Relaxed structures: C2/m MgV2O6(001) on R-3m BaGeF6(01-12)

4 cells of MgV2O6(001) on 2 of BaGeF6(01-12), with [010] along [2-1-10]; the film is strained by +4.8% and +4.1% in the plane and −4.0% along its normal. The learned potential PET-MAD placed the film on the substrate, for up to three pairs of terminations. DFT then relaxed up to 6 Å on each side of the interface, with the rest of the substrate held and the rest of the film rigid, and the same atoms of each slab alone.

The interface (12 Ba, 72 F, 12 Ge, 12 Mg, 72 O and 24 V atoms), relaxed in r2SCAN+rVV10:
204
Lattice="0 7.2708 0 -9.6243 0 0 0 0 50.4" pbc="T T F"
F -6.638 7.266 6.754
F -1.825 7.266 6.754
F -9.541 1.364 7.8
F -4.729 1.364 7.8
F -9.545 5.893 7.801
F -4.733 5.893 7.801
Ge -5.806 7.266 8.28
Ge -0.993 7.266 8.28
Ba -8.167 3.631 8.518
Ba -3.355 3.631 8.518
F -6.974 1.253 8.986
F -2.162 1.253 8.986
F -6.974 6.013 8.994
F -2.162 6.013 8.994
F -5.825 3.633 9.829
F -1.013 3.633 9.829
F -5.059 7.268 9.951
F -0.247 7.268 9.951
F -8.778 2.394 10.916
F -3.966 2.394 10.916
F -8.779 4.873 10.913
F -3.967 4.873 10.913
Ba -7.524 0 11.419
Ba -2.712 0 11.419
Ge -5.125 3.634 11.514
Ge -0.312 3.634 11.514
F -6.286 2.392 12.068
F -1.474 2.392 12.068
F -6.286 4.878 12.066
F -1.474 4.878 12.066
F -5.184 0 12.933
F -0.372 0 12.933
F -9.206 3.635 13.152
F -4.393 3.635 13.152
F -8.101 1.254 13.995
F -3.289 1.254 13.995
F -8.101 6.017 13.995
F -3.289 6.017 13.995
Ge -9.26 0 14.582
Ge -4.448 0 14.582
Ba -6.854 3.635 14.582
Ba -2.042 3.635 14.582
F -5.607 1.254 15.169
F -0.795 1.254 15.169
F -5.607 6.017 15.169
F -0.795 6.017 15.169
F -9.315 3.635 16.011
F -4.503 3.635 16.011
F -8.525 0 16.231
F -3.713 0 16.231
F -7.421 2.381 17.073
F -2.608 2.381 17.073
F -7.421 4.889 17.073
F -2.608 4.889 17.073
Ba -6.174 0 17.66
Ba -1.361 0 17.66
Ge -8.58 3.635 17.66
Ge -3.768 3.635 17.66
F -4.926 2.381 18.248
F -0.114 2.381 18.248
F -4.926 4.889 18.248
F -0.114 4.889 18.248
F -8.634 0 19.09
F -3.822 0 19.09
F -7.844 3.635 19.309
F -3.032 3.635 19.309
F -6.751 1.239 20.175
F -1.953 1.248 20.189
F -6.767 6.018 20.186
F -1.938 6.028 20.172
Ba -5.497 3.628 20.716
Ba -0.684 3.638 20.717
Ge -7.92 0.002 20.755
Ge -3.107 7.263 20.755
F -4.269 1.227 21.343
F -9.062 1.261 21.32
F -9.084 6.038 21.341
F -4.253 6.005 21.316
F -3.166 3.614 22.122
F -7.98 3.654 22.125
F -7.204 0.003 22.427
F -2.39 7.258 22.427
F -6.06 2.404 23.167
F -1.217 2.396 23.163
F -6.026 4.862 23.164
F -1.245 4.852 23.173
Ge -7.235 3.639 23.748
Ge -2.425 3.619 23.746
Ba -4.859 7.261 23.881
Ba -0.045 7.269 23.884
F -3.409 2.285 24.366
F -8.291 2.381 24.391
F -3.475 4.881 24.391
F -8.213 4.975 24.372
F -1.474 3.572 25.374
F -6.278 3.677 25.372
O -5.732 1.32 25.925
O -0.912 5.923 25.923
O -1.206 1.156 26.637
O -6.02 6.083 26.641
V -1.663 2.772 27.048
V -6.469 4.465 27.052
V -6.272 0.515 27.244
V -1.458 6.723 27.241
O -7.875 0.884 27.563
O -3.199 2.732 27.559
O -8.005 4.49 27.562
O -3.059 6.341 27.558
O -0.71 3.327 28.253
O -5.512 3.92 28.259
O -5.265 0.759 28.61
O -0.453 6.479 28.609
Mg -4.341 2.493 29.188
Mg -9.161 4.745 29.181
Mg -8.826 0.732 29.301
Mg -4.021 6.487 29.291
O -2.947 0.914 29.879
O -7.881 2.633 29.876
O -3.076 4.565 29.875
O -7.763 6.29 29.88
O -0.493 0.926 30.895
O -5.37 2.701 30.89
O -0.562 4.538 30.886
O -5.308 6.312 30.891
V -2.121 0.904 31.33
V -7.013 2.68 31.281
V -2.204 4.523 31.279
V -6.934 6.299 31.33
O -7.264 0.875 31.757
O -2.452 2.693 31.757
O -7.264 4.511 31.757
O -2.452 6.329 31.757
O -3.842 0.901 32.564
O -8.654 2.718 32.564
O -3.842 4.536 32.564
O -8.654 6.354 32.564
V -8.948 0.899 33.013
V -4.136 2.716 33.013
V -8.948 4.534 33.013
V -4.136 6.352 33.013
O -0.956 0.809 33.438
O -5.768 2.627 33.438
O -0.956 4.444 33.438
O -5.768 6.262 33.438
O -8.119 0.951 34.459
O -3.307 2.769 34.459
O -8.119 4.587 34.459
O -3.307 6.404 34.459
Mg -2.128 0.893 35.079
Mg -6.941 2.71 35.079
Mg -2.128 4.528 35.079
Mg -6.941 6.346 35.079
O -5.75 0.821 35.694
O -0.938 2.639 35.694
O -5.75 4.457 35.694
O -0.938 6.274 35.694
O -3.291 0.967 36.727
O -8.103 2.784 36.727
O -3.291 4.602 36.727
O -8.103 6.42 36.727
V -4.928 0.877 37.141
V -0.116 2.694 37.141
V -4.928 4.512 37.141
V -0.116 6.33 37.141
O -0.408 0.875 37.591
O -5.22 2.693 37.591
O -0.408 4.511 37.591
O -5.22 6.329 37.591
O -6.61 0.901 38.398
O -1.798 2.718 38.398
O -6.61 4.536 38.398
O -1.798 6.354 38.398
V -2.076 0.898 38.861
V -6.888 2.715 38.861
V -2.076 4.533 38.861
V -6.888 6.351 38.861
O -3.707 0.884 39.299
O -8.519 2.701 39.299
O -3.707 4.519 39.299
O -8.519 6.337 39.299
O -1.22 0.903 40.277
O -6.032 2.721 40.277
O -1.22 4.538 40.277
O -6.032 6.356 40.277
Mg -4.854 0.892 40.956
Mg -0.042 2.71 40.956
Mg -4.854 4.527 40.956
Mg -0.042 6.345 40.956
O -8.638 0.889 41.709
O -3.826 2.706 41.709
O -8.638 4.524 41.709
O -3.826 6.342 41.709
O -6.114 0.891 42.519
O -1.302 2.709 42.519
O -6.114 4.527 42.519
O -1.302 6.344 42.519
V -7.65 0.891 43.051
V -2.838 2.709 43.051
V -7.65 4.527 43.051
V -2.838 6.344 43.051
O -3.037 0.889 43.622
O -7.85 2.707 43.622
O -3.037 4.524 43.622
O -7.85 6.342 43.622

The strained slab of C2/m MgV2O6(001) alone (12 Mg, 72 O and 24 V atoms), relaxed in r2SCAN+rVV10:
108
Lattice="0 7.2708 0 -9.6243 0 0 0 0 30.24" pbc="T T F"
O -1.2 0.93 6.59
O -6.014 2.64 6.591
O -1.201 4.565 6.591
O -6.012 6.275 6.59
V -6.226 0.924 7.164
V -1.413 2.648 7.164
V -6.226 4.559 7.164
V -1.413 6.284 7.164
O -7.77 0.881 7.68
O -2.957 2.688 7.68
O -7.77 4.515 7.68
O -2.958 6.323 7.68
O -5.248 0.882 8.514
O -0.435 2.692 8.513
O -5.247 4.518 8.513
O -0.435 6.327 8.513
Mg -9.018 0.879 9.255
Mg -4.206 2.692 9.255
Mg -9.018 4.514 9.255
Mg -4.206 6.327 9.255
O -3.032 0.866 9.926
O -7.843 2.684 9.926
O -3.031 4.502 9.926
O -7.844 6.32 9.926
O -0.538 0.885 10.912
O -5.35 2.703 10.912
O -0.538 4.521 10.912
O -5.35 6.338 10.912
V -2.172 0.867 11.342
V -6.984 2.688 11.342
V -2.172 4.503 11.342
V -6.984 6.324 11.342
O -7.262 0.87 11.801
O -2.45 2.687 11.801
O -7.262 4.505 11.801
O -2.45 6.323 11.801
O -3.84 0.895 12.607
O -8.652 2.712 12.607
O -3.84 4.53 12.607
O -8.652 6.348 12.607
V -8.946 0.893 13.057
V -4.134 2.711 13.057
V -8.946 4.528 13.057
V -4.134 6.346 13.057
O -0.954 0.803 13.481
O -5.766 2.62 13.481
O -0.954 4.438 13.481
O -5.766 6.256 13.481
O -8.117 0.945 14.502
O -3.305 2.763 14.502
O -8.117 4.581 14.502
O -3.305 6.398 14.502
Mg -2.127 0.887 15.123
Mg -6.939 2.704 15.123
Mg -2.127 4.522 15.123
Mg -6.939 6.34 15.123
O -5.748 0.815 15.738
O -0.936 2.633 15.738
O -5.748 4.451 15.738
O -0.936 6.268 15.738
O -3.289 0.961 16.77
O -8.101 2.778 16.77
O -3.289 4.596 16.77
O -8.101 6.414 16.77
V -4.926 0.871 17.185
V -0.113 2.688 17.185
V -4.926 4.506 17.185
V -0.113 6.324 17.185
O -0.406 0.87 17.634
O -5.218 2.687 17.634
O -0.406 4.505 17.634
O -5.218 6.323 17.634
O -6.608 0.895 18.441
O -1.796 2.712 18.441
O -6.608 4.53 18.441
O -1.796 6.348 18.441
V -2.074 0.892 18.905
V -6.886 2.709 18.905
V -2.074 4.527 18.905
V -6.886 6.345 18.905
O -3.705 0.878 19.343
O -8.517 2.695 19.343
O -3.705 4.513 19.343
O -8.517 6.331 19.343
O -1.218 0.897 20.32
O -6.03 2.715 20.32
O -1.218 4.532 20.32
O -6.03 6.35 20.32
Mg -4.852 0.886 21
Mg -0.04 2.704 21
Mg -4.852 4.521 21
Mg -0.04 6.339 21
O -8.636 0.883 21.752
O -3.824 2.7 21.752
O -8.636 4.518 21.752
O -3.824 6.336 21.752
O -6.112 0.885 22.562
O -1.3 2.703 22.562
O -6.112 4.521 22.562
O -1.3 6.338 22.562
V -7.648 0.885 23.095
V -2.836 2.703 23.095
V -7.648 4.521 23.095
V -2.836 6.338 23.095
O -3.035 0.883 23.666
O -7.848 2.701 23.666
O -3.035 4.518 23.666
O -7.848 6.336 23.666
